Relaxed structures: P4/nmm LaSF(001) on Pca21 CoAsS(010)

2 cells of LaSF(001) on 1 of CoAsS(010), with [1-10] along [001]; the film is strained by −2.9% and −3.0% in the plane and +3.3% along its normal. The learned potential PET-MAD placed the film on the substrate, for up to three pairs of terminations. DFT then relaxed up to 6 Å on each side of the interface, with the rest of the substrate held and the rest of the film rigid, and the same atoms of each slab alone.

The interface (16 As, 16 Co, 12 F, 12 La and 28 S atoms), relaxed in r2SCAN+rVV10:
84
Lattice="5.5386 0 0 0 5.544 0 0 0 56" pbc="T T F"
S 0.743 3.475 6.974
S 3.513 4.838 6.973
Co 2.736 2.874 7.652
Co 5.507 5.437 7.653
As 2.103 0.671 8.163
As 4.87 2.096 8.162
As 2.1 3.445 9.725
As 4.869 4.868 9.725
Co 2.765 0.044 10.424
Co 5.533 2.726 10.424
S 0.677 0.662 11.015
S 3.446 2.109 11.017
S 0.666 3.426 12.466
S 3.435 4.89 12.466
Co 2.772 2.801 13.077
Co 0.003 5.515 13.077
As 2.119 0.664 13.795
As 4.888 2.108 13.795
As 2.119 3.436 15.241
As 4.888 4.88 15.241
Co 2.772 0.029 15.958
Co 0.003 2.743 15.958
S 0.666 0.654 16.57
S 3.435 2.118 16.57
S 0.666 3.426 18.016
S 3.435 4.89 18.016
Co 2.772 2.801 18.628
Co 0.003 5.515 18.628
As 2.119 0.664 19.345
As 4.888 2.108 19.345
As 2.119 3.436 20.791
As 4.888 4.88 20.791
Co 2.772 0.029 21.508
Co 0.003 2.743 21.508
S 0.666 0.654 22.12
S 3.435 2.118 22.12
S 0.667 3.427 23.565
S 3.437 4.89 23.565
Co 2.766 2.811 24.181
Co 5.535 5.506 24.181
As 2.115 0.668 24.88
As 4.884 2.105 24.88
As 2.093 3.468 26.367
As 4.862 4.848 26.368
Co 2.75 0.072 27.029
Co 5.519 2.7 27.029
S 0.687 0.637 27.566
S 3.456 2.135 27.566
S 0.502 2.92 29.431
S 3.271 5.396 29.431
La 0.5 0.029 30.425
La 3.269 2.744 30.425
F 1.869 1.391 32.047
F 4.638 1.382 32.047
F 1.864 4.155 32.07
F 4.633 4.161 32.07
La 0.479 2.779 33.704
La 3.248 5.537 33.704
S 0.478 0 34.589
S 3.247 2.772 34.589
S 3.247 0 36.702
S 0.478 2.772 36.702
La 3.246 2.771 37.591
La 0.477 5.543 37.591
F 1.862 1.386 39.228
F 4.631 1.386 39.227
F 1.862 4.158 39.227
F 4.631 4.157 39.228
La 3.246 0 40.864
La 0.477 2.772 40.864
S 0.478 0 41.752
S 3.247 2.772 41.752
S 3.247 0 43.865
S 0.478 2.772 43.865
La 3.248 2.769 44.753
La 0.478 5.541 44.753
F 1.868 1.384 46.402
F 4.635 1.383 46.403
F 1.866 4.155 46.403
F 4.637 4.156 46.402
La 3.252 0.001 48.063
La 0.483 2.773 48.063
S 0.484 0.004 49.025
S 3.254 2.776 49.025

The strained slab of P4/nmm LaSF(001) alone (12 F, 12 La and 12 S atoms), relaxed in r2SCAN+rVV10:
36
Lattice="5.5386 0 0 0 5.544 0 0 0 33.6" pbc="T T F"
S 3.203 0.002 7.026
S 0.433 2.773 7.026
La 0.433 0.001 7.992
La 3.202 2.773 7.992
F 1.818 1.387 9.632
F 4.587 1.387 9.632
F 1.818 4.16 9.632
F 4.587 4.159 9.632
La 3.203 0.001 11.273
La 0.433 2.773 11.273
S 0.433 0.002 12.162
S 3.203 2.773 12.162
S 3.203 0.001 14.276
S 0.433 2.773 14.276
La 0.432 0 15.164
La 3.201 2.772 15.164
F 1.817 1.387 16.802
F 4.586 1.387 16.8
F 1.817 4.159 16.8
F 4.587 4.159 16.802
La 3.202 0.001 18.438
La 0.432 2.773 18.438
S 0.433 0.002 19.326
S 3.203 2.773 19.326
S 3.203 0.001 21.439
S 0.433 2.773 21.439
La 3.203 2.771 22.326
La 0.434 5.543 22.326
F 1.823 1.385 23.975
F 4.591 1.384 23.977
F 1.821 4.156 23.977
F 4.593 4.157 23.975
La 3.207 0.002 25.637
La 0.438 2.774 25.637
S 0.44 0.005 26.598
S 3.209 2.777 26.598
